Relaxed structures: P4/mmm TiAl(001) on I4/mmm Ba2ZrO4(001)

9 cells of TiAl(001) on 4 of Ba2ZrO4(001), with [010] along [010]; the film is strained by −0.7% and −0.7% in the plane and +0.9% along its normal. The learned potential PET-MAD placed the film on the substrate, for up to three pairs of terminations. DFT then relaxed up to 6 Å on each side of the interface, with the rest of the substrate held and the rest of the film rigid, and the same atoms of each slab alone.

The interface (27 Al, 24 Ba, 48 O, 27 Ti and 12 Zr atoms), relaxed in r2SCAN+rVV10:
138
Lattice="8.3632 0 0 0 8.3632 0 0 0 44.8" pbc="T T F"
O 4.17 0.004 7.29
O 8.352 0.004 7.29
O 4.17 4.186 7.29
O 8.352 4.186 7.29
Ba 2.094 2.093 7.408
Ba 6.276 2.093 7.408
Ba 2.094 6.275 7.408
Ba 6.276 6.275 7.408
Zr 4.179 0.002 9.354
Zr 8.36 0.002 9.354
O 4.175 2.093 9.36
O 8.357 2.093 9.36
O 2.086 4.179 9.358
Zr 4.179 4.184 9.354
O 6.268 4.179 9.358
Zr 8.36 4.184 9.354
O 4.175 6.275 9.36
O 8.357 6.275 9.36
O 2.086 8.36 9.358
O 6.268 8.36 9.358
Ba 2.088 2.091 11.363
Ba 6.269 2.091 11.363
Ba 2.088 6.273 11.363
Ba 6.269 6.273 11.363
O 4.176 0.008 11.505
O 8.358 0.008 11.505
O 4.176 4.19 11.505
O 8.358 4.19 11.505
O 2.091 2.091 13.968
O 6.272 2.091 13.968
O 2.091 6.272 13.968
O 6.272 6.272 13.968
Ba 0 0 14.104
Ba 4.182 0 14.104
Ba 0 4.182 14.104
Ba 4.182 4.182 14.104
O 2.091 0 16.086
O 6.272 0 16.086
O 0 2.091 16.086
Zr 2.091 2.091 16.086
O 4.182 2.091 16.086
Zr 6.272 2.091 16.086
O 2.091 4.182 16.086
O 6.272 4.182 16.086
O 0 6.272 16.086
Zr 2.091 6.272 16.086
O 4.182 6.272 16.086
Zr 6.272 6.272 16.086
Ba 0 0 18.069
Ba 4.182 0 18.069
Ba 0 4.182 18.069
Ba 4.182 4.182 18.069
O 2.091 2.091 18.205
O 6.272 2.091 18.205
O 2.091 6.272 18.205
O 6.272 6.272 18.205
O 0.064 4.243 20.704
O 4.121 4.244 20.705
O 0.065 8.3 20.704
O 4.121 8.3 20.705
Ba 2.092 2.09 20.82
Ba 6.272 2.09 20.802
Ba 2.092 6.272 20.828
Ba 6.272 6.271 20.82
O 0.013 2.09 22.668
O 4.171 2.09 22.669
O 6.274 4.193 22.669
O 6.274 8.35 22.669
Zr 0.004 4.183 22.793
Zr 4.181 4.183 22.795
Zr 0.004 8.36 22.793
Zr 4.181 8.36 22.795
O 2.092 4.181 22.897
O 0.002 6.271 22.896
O 4.182 6.271 22.898
O 2.092 8.361 22.898
Ba 6.275 2.09 24.531
Ba 2.092 2.089 24.745
Ba 6.274 6.271 24.745
Ba 2.088 6.27 24.882
O 4.375 0.191 24.966
O 8.174 0.189 24.965
O 4.375 3.989 24.966
O 8.175 3.99 24.965
Ti 4.688 0.505 26.919
Ti 7.86 0.502 26.917
Ti 4.688 3.675 26.919
Ti 7.86 3.677 26.917
Ti 2.09 0.652 27.778
Ti 2.09 3.528 27.778
Ti 4.827 6.271 27.778
Ti 7.703 6.271 27.779
Ti 2.084 6.271 27.902
Al 6.271 2.089 29.257
Al 0.561 2.089 29.458
Al 3.617 2.09 29.458
Al 6.267 4.743 29.458
Al 6.267 7.798 29.458
Al 0.602 4.786 29.578
Al 3.57 4.788 29.58
Al 0.603 7.756 29.578
Al 3.57 7.754 29.58
Ti 2.087 0.713 31.485
Ti 2.087 3.466 31.485
Ti 2.086 6.271 31.518
Ti 4.892 6.271 31.486
Ti 7.645 6.271 31.485
Ti 4.905 0.725 31.57
Ti 7.633 0.725 31.57
Ti 4.905 3.453 31.57
Ti 7.633 3.453 31.57
Al 0.693 2.089 33.533
Al 3.481 2.089 33.533
Al 6.268 2.089 33.533
Al 0.693 4.877 33.533
Al 3.481 4.877 33.533
Al 6.268 4.877 33.533
Al 0.693 7.665 33.533
Al 3.481 7.665 33.533
Al 6.268 7.665 33.533
Ti 2.087 0.695 35.59
Ti 4.874 0.695 35.59
Ti 7.662 0.695 35.59
Ti 2.087 3.483 35.59
Ti 4.874 3.483 35.59
Ti 7.662 3.483 35.59
Ti 2.087 6.271 35.59
Ti 4.874 6.271 35.59
Ti 7.662 6.271 35.59
Al 0.691 2.09 37.526
Al 3.479 2.09 37.526
Al 6.267 2.09 37.526
Al 0.691 4.877 37.526
Al 3.479 4.877 37.526
Al 6.267 4.877 37.526
Al 0.691 7.665 37.526
Al 3.479 7.665 37.526
Al 6.267 7.665 37.526

The strained slab of P4/mmm TiAl(001) alone (27 Al and 27 Ti atoms), relaxed in r2SCAN+rVV10:
54
Lattice="8.3632 0 0 0 8.3632 0 0 0 23.04" pbc="T T F"
Ti 2.086 0.694 6.523
Ti 4.874 0.694 6.523
Ti 7.662 0.694 6.523
Ti 2.086 3.482 6.523
Ti 4.874 3.482 6.523
Ti 7.662 3.482 6.523
Ti 2.086 6.269 6.523
Ti 4.874 6.269 6.523
Ti 7.662 6.269 6.523
Al 0.692 2.088 8.469
Al 3.48 2.088 8.469
Al 6.268 2.088 8.469
Al 0.692 4.875 8.469
Al 3.48 4.875 8.469
Al 6.268 4.875 8.469
Al 0.692 7.663 8.469
Al 3.48 7.663 8.469
Al 6.268 7.663 8.469
Ti 2.087 0.694 10.519
Ti 4.874 0.694 10.519
Ti 7.662 0.694 10.519
Ti 2.087 3.482 10.519
Ti 4.874 3.482 10.519
Ti 7.662 3.482 10.519
Ti 2.087 6.269 10.519
Ti 4.874 6.269 10.519
Ti 7.662 6.269 10.519
Al 0.693 2.088 12.522
Al 3.481 2.088 12.522
Al 6.269 2.088 12.522
Al 0.693 4.875 12.522
Al 3.481 4.875 12.522
Al 6.269 4.875 12.522
Al 0.693 7.663 12.522
Al 3.481 7.663 12.522
Al 6.269 7.663 12.522
Ti 2.087 0.694 14.579
Ti 4.875 0.694 14.579
Ti 7.662 0.694 14.579
Ti 2.087 3.481 14.579
Ti 4.875 3.481 14.579
Ti 7.662 3.481 14.579
Ti 2.087 6.269 14.579
Ti 4.875 6.269 14.579
Ti 7.662 6.269 14.579
Al 0.692 2.088 16.514
Al 3.479 2.088 16.514
Al 6.267 2.088 16.514
Al 0.692 4.876 16.514
Al 3.479 4.876 16.514
Al 6.267 4.876 16.514
Al 0.692 7.663 16.514
Al 3.479 7.663 16.514
Al 6.267 7.663 16.514

The interface (27 Al, 24 Ba, 48 O, 27 Ti and 12 Zr atoms), relaxed in r2SCAN+rVV10:
138
Lattice="8.3632 0 0 0 8.3632 0 0 0 43.2" pbc="T T F"
O 4.17 0.004 6.594
O 8.352 0.004 6.594
O 4.17 4.186 6.594
O 8.352 4.186 6.594
Ba 2.094 2.093 6.713
Ba 6.276 2.093 6.713
Ba 2.094 6.275 6.713
Ba 6.276 6.275 6.713
Zr 4.179 0.002 8.659
Zr 8.36 0.002 8.659
O 4.175 2.093 8.664
O 8.357 2.093 8.664
O 2.086 4.179 8.662
Zr 4.179 4.184 8.659
O 6.268 4.179 8.662
Zr 8.36 4.184 8.659
O 4.175 6.275 8.664
O 8.357 6.275 8.664
O 2.086 8.36 8.662
O 6.268 8.36 8.662
Ba 2.088 2.091 10.667
Ba 6.269 2.091 10.667
Ba 2.088 6.273 10.667
Ba 6.269 6.273 10.667
O 4.176 0.008 10.809
O 8.358 0.008 10.809
O 4.176 4.19 10.809
O 8.358 4.19 10.809
O 2.091 2.091 13.272
O 6.272 2.091 13.272
O 2.091 6.272 13.272
O 6.272 6.272 13.272
Ba 0 0 13.408
Ba 4.182 0 13.408
Ba 0 4.182 13.408
Ba 4.182 4.182 13.408
O 2.091 0 15.391
O 6.272 0 15.391
O 0 2.091 15.391
Zr 2.091 2.091 15.391
O 4.182 2.091 15.391
Zr 6.272 2.091 15.391
O 2.091 4.182 15.391
O 6.272 4.182 15.391
O 0 6.272 15.391
Zr 2.091 6.272 15.391
O 4.182 6.272 15.391
Zr 6.272 6.272 15.391
Ba 0 0 17.373
Ba 4.182 0 17.373
Ba 0 4.182 17.373
Ba 4.182 4.182 17.373
O 2.091 2.091 17.509
O 6.272 2.091 17.509
O 2.091 6.272 17.509
O 6.272 6.272 17.509
O 4.244 4.237 20.009
O 8.308 4.236 20.01
O 4.245 8.299 20.009
O 8.307 8.299 20.009
Ba 2.092 2.088 20.104
Ba 6.276 2.088 20.122
Ba 2.093 6.268 20.122
Ba 6.275 6.269 20.127
O 4.202 2.086 21.967
O 8.349 2.086 21.968
O 2.094 4.195 21.969
O 2.094 8.341 21.967
Zr 0.008 0 22.101
Zr 4.18 0 22.1
Zr 0.008 4.173 22.103
Zr 4.18 4.173 22.101
O 6.276 4.195 22.206
O 4.203 6.268 22.205
O 8.348 6.268 22.206
O 6.276 8.341 22.206
Ba 2.095 2.085 23.868
Ba 6.276 2.086 24.07
Ba 2.095 6.269 24.07
Ba 6.274 6.269 24.058
O 3.972 0.208 24.25
O 0.219 0.208 24.25
O 0.218 3.961 24.251
O 3.973 3.961 24.25
Al 0.438 0.425 26.167
Al 3.755 0.425 26.166
Al 0.438 3.742 26.168
Al 3.755 3.742 26.167
Al 6.278 0.509 26.86
Al 6.278 3.655 26.861
Al 0.525 6.264 26.861
Al 3.67 6.265 26.86
Al 6.279 6.263 27.133
Ti 2.097 2.082 28.049
Ti 4.799 2.082 28.398
Ti 7.759 2.082 28.397
Ti 2.097 4.784 28.398
Ti 2.097 7.744 28.398
Ti 4.84 4.825 28.776
Ti 7.718 4.825 28.776
Ti 4.841 7.702 28.776
Ti 7.717 7.702 28.775
Al 0.752 0.736 30.619
Al 3.444 0.736 30.619
Al 6.279 0.743 30.649
Al 0.752 3.427 30.619
Al 3.444 3.427 30.619
Al 6.279 3.42 30.649
Al 0.76 6.263 30.649
Al 3.436 6.263 30.649
Al 6.279 6.263 30.684
Ti 2.098 2.081 32.654
Ti 4.886 2.081 32.654
Ti 7.673 2.081 32.654
Ti 2.098 4.869 32.654
Ti 4.886 4.869 32.654
Ti 7.673 4.869 32.654
Ti 2.098 7.657 32.654
Ti 4.886 7.657 32.654
Ti 7.673 7.657 32.654
Al 0.704 0.69 34.685
Al 3.492 0.69 34.685
Al 6.279 0.69 34.685
Al 0.704 3.477 34.685
Al 3.492 3.477 34.685
Al 6.279 3.477 34.685
Al 0.704 6.265 34.685
Al 3.492 6.265 34.685
Al 6.279 6.265 34.685
Ti 2.094 2.079 36.623
Ti 4.882 2.079 36.623
Ti 7.67 2.079 36.623
Ti 2.094 4.867 36.623
Ti 4.882 4.867 36.623
Ti 7.67 4.867 36.623
Ti 2.094 7.655 36.623
Ti 4.882 7.655 36.623
Ti 7.67 7.655 36.623

The strained slab of P4/mmm TiAl(001) alone (27 Al and 27 Ti atoms), relaxed in r2SCAN+rVV10:
54
Lattice="8.3632 0 0 0 8.3632 0 0 0 23.04" pbc="T T F"
Al 0.707 0.684 6.566
Al 3.495 0.684 6.566
Al 6.282 0.684 6.566
Al 0.707 3.472 6.566
Al 3.495 3.472 6.566
Al 6.282 3.472 6.566
Al 0.707 6.26 6.566
Al 3.495 6.26 6.566
Al 6.283 6.26 6.566
Ti 2.101 2.078 8.48
Ti 4.889 2.078 8.48
Ti 7.676 2.078 8.48
Ti 2.101 4.866 8.48
Ti 4.889 4.866 8.48
Ti 7.676 4.866 8.48
Ti 2.101 7.654 8.48
Ti 4.889 7.654 8.48
Ti 7.676 7.654 8.48
Al 0.707 0.684 10.54
Al 3.495 0.684 10.54
Al 6.283 0.684 10.54
Al 0.707 3.472 10.54
Al 3.495 3.472 10.54
Al 6.283 3.472 10.54
Al 0.707 6.26 10.54
Al 3.495 6.26 10.54
Al 6.283 6.26 10.54
Ti 2.101 2.078 12.548
Ti 4.889 2.078 12.548
Ti 7.677 2.078 12.548
Ti 2.101 4.866 12.548
Ti 4.889 4.866 12.548
Ti 7.677 4.866 12.548
Ti 2.101 7.654 12.548
Ti 4.889 7.654 12.548
Ti 7.677 7.654 12.548
Al 0.707 0.687 14.578
Al 3.495 0.687 14.578
Al 6.283 0.687 14.578
Al 0.707 3.475 14.578
Al 3.495 3.475 14.578
Al 6.283 3.475 14.578
Al 0.707 6.262 14.578
Al 3.495 6.262 14.578
Al 6.283 6.262 14.578
Ti 2.098 2.077 16.516
Ti 4.885 2.077 16.516
Ti 7.673 2.077 16.516
Ti 2.098 4.864 16.516
Ti 4.885 4.864 16.516
Ti 7.673 4.864 16.516
Ti 2.098 7.652 16.516
Ti 4.885 7.652 16.516
Ti 7.673 7.652 16.516
